Relaxed structures from a DFT study of F on O's site next to a vacancy of O in Si2N2O (Cmc21)

They can include metastable forms, forms that only their symmetry keeps from distorting, and reference structures, such as a clean host or a free molecule. Many lattices were held, and may come from another functional. Learned potentials proposed many of the starting structures, and made any amorphous part.

A supercell with the defect (1 F, 64 N, 30 O and 64 Si atoms, charge -1), relaxed in r2SCAN:
159
Lattice="4.4423 8.2515 -9.7118 -4.4423 -8.2515 -9.7118 -13.327 -2.7505 0" pbc="T T T"
N -1.754 -0.63 -18.707
Si -1.295 -0.793 -17.05
Si -12.032 -3.586 -17.003
Si -10.549 -0.869 -17.023
Si -7.36 -0.838 -17.015
O -8.949 -1.158 -16.825
N -6.431 -2.067 -16.252
N -2.271 -2.049 -16.252
N -6.951 0.669 -16.25
N -11.481 -2.092 -16.232
N -1.845 0.678 -16.238
Si -10.516 -4.677 -14.595
Si -7.331 -4.66 -14.594
Si -5.999 -1.917 -14.595
Si -2.8 -1.911 -14.613
Si -10.463 0.821 -14.577
Si -7.305 0.827 -14.575
Si -1.561 0.834 -14.556
O -8.926 -4.348 -14.461
Si -11.77 -1.924 -14.549
O -4.401 -1.62 -14.452
O -8.884 1.132 -14.337
O -0.001 1.166 -14.242
N -10.825 -6.19 -13.809
N -11.396 -3.435 -13.796
N -6.428 -3.408 -13.829
N -2.465 -3.417 -13.828
N -10.825 -0.687 -13.815
N -6.901 -0.67 -13.814
N -1.927 -0.674 -13.799
N -6.389 2.074 -13.812
N -2.509 2.064 -13.811
Si -6.05 -3.571 -12.156
Si -2.878 -3.567 -12.163
Si -10.437 -6.347 -12.136
Si -7.284 -6.34 -12.13
Si -11.741 -3.583 -12.121
Si -10.456 -0.816 -12.141
Si -7.302 -0.819 -12.146
Si -1.563 -0.826 -12.128
Si -6.013 1.936 -12.134
Si -2.87 1.928 -12.135
Si -1.572 4.68 -12.136
Si 1.578 4.702 -12.128
O -4.462 -3.818 -11.997
O -8.866 -6.704 -11.895
O -13.315 -3.901 -11.863
O -8.88 -1.135 -11.915
O -4.441 1.596 -11.893
O 0.003 4.359 -11.895
N -15.31 -7.574 -11.395
N -11.411 -7.567 -11.389
N -10.798 -4.825 -11.384
N -7.004 -4.792 -11.412
N -11.372 -2.064 -11.38
N -6.401 -2.063 -11.386
N -2.488 -2.069 -11.385
N -10.828 0.694 -11.387
N -6.937 0.69 -11.388
N -1.94 0.689 -11.381
N -6.372 3.445 -11.379
N -2.506 3.442 -11.381
N 1.946 6.212 -11.386
F -4.763 -5.733 -10.262
Si -5.586 -7.226 -9.788
Si -16.484 -10.222 -9.704
Si -14.987 -7.481 -9.709
Si -11.798 -7.446 -9.713
Si -10.439 -4.698 -9.704
Si -7.268 -4.723 -9.705
Si -11.75 -1.921 -9.709
Si -6.022 -1.932 -9.717
Si -2.872 -1.931 -9.715
Si -10.456 0.847 -9.715
Si -7.302 0.826 -9.715
Si -1.581 0.831 -9.706
Si -6.042 3.608 -9.688
Si -2.879 3.601 -9.706
Si -1.514 6.346 -9.711
Si 1.665 6.428 -9.691
O -13.39 -7.222 -9.458
O -4.446 -1.604 -9.481
O -8.876 1.139 -9.467
O -0.002 1.14 -9.459
O 0.057 6.699 -9.456
O -8.86 -4.455 -9.422
O -4.455 3.939 -9.447
N -15.468 -8.966 -8.956
N -11.374 -8.944 -8.963
N -10.882 -6.194 -8.957
N -6.82 -6.213 -8.953
N -11.356 -3.432 -8.962
N -6.407 -3.427 -8.957
N -2.506 -3.433 -8.954
N -10.841 -0.665 -8.96
N -6.932 -0.682 -8.958
N -1.956 -0.681 -8.958
N -6.383 2.069 -8.962
N -2.52 2.075 -8.962
N -1.897 4.82 -8.97
N 1.986 4.864 -8.968
N -7.048 4.783 -8.942
Si -10.442 -6.355 -7.297
Si -7.259 -6.379 -7.318
Si -11.745 -3.586 -7.29
Si -6.032 -3.596 -7.29
Si -2.881 -3.587 -7.285
Si -10.461 -0.825 -7.289
Si -7.309 -0.84 -7.289
Si -1.583 -0.827 -7.285
Si -2.886 1.948 -7.286
Si -6.072 1.952 -7.279
Si -1.533 4.698 -7.291
Si 1.654 4.73 -7.293
O -8.858 -6.687 -7.085
O -13.328 -3.885 -7.052
O -8.887 -1.155 -7.058
O -4.455 -3.9 -7.038
O -4.478 1.735 -7.01
O 0.061 4.492 -7.024
N -15.299 -7.593 -6.532
N -10.82 -4.836 -6.539
N -6.944 -4.846 -6.534
N -11.376 -2.075 -6.535
N -6.402 -2.087 -6.526
N -2.493 -2.079 -6.529
N -10.824 0.679 -6.532
N -6.928 0.66 -6.525
N -1.99 0.679 -6.536
N -6.609 3.415 -6.517
N -2.433 3.436 -6.539
Si -10.458 -4.673 -4.864
Si -7.314 -4.684 -4.867
Si -11.766 -1.924 -4.863
Si -6.023 -1.935 -4.856
Si -2.869 -1.924 -4.856
Si -10.455 0.818 -4.855
Si -7.305 0.813 -4.851
Si -1.6 0.838 -4.861
O -0.017 1.149 -4.651
O -8.886 -4.351 -4.617
O -4.448 -1.61 -4.623
O -8.878 1.134 -4.617
N -11.381 -3.431 -4.109
N -6.392 -3.442 -4.099
N -2.491 -3.431 -4.097
N -10.847 -0.685 -4.096
N -6.948 -0.696 -4.093
N -1.96 -0.671 -4.107
N -2.522 2.086 -4.113
Si -11.764 -3.586 -2.433
Si -10.51 -0.848 -2.406
Si -7.34 -0.836 -2.419
Si -1.558 -0.808 -2.429
O -13.324 -3.98 -2.235
O -8.919 -1.168 -2.178
N -11.465 -2.076 -1.663
N -6.376 -2.058 -1.669
N -1.835 0.714 -1.7
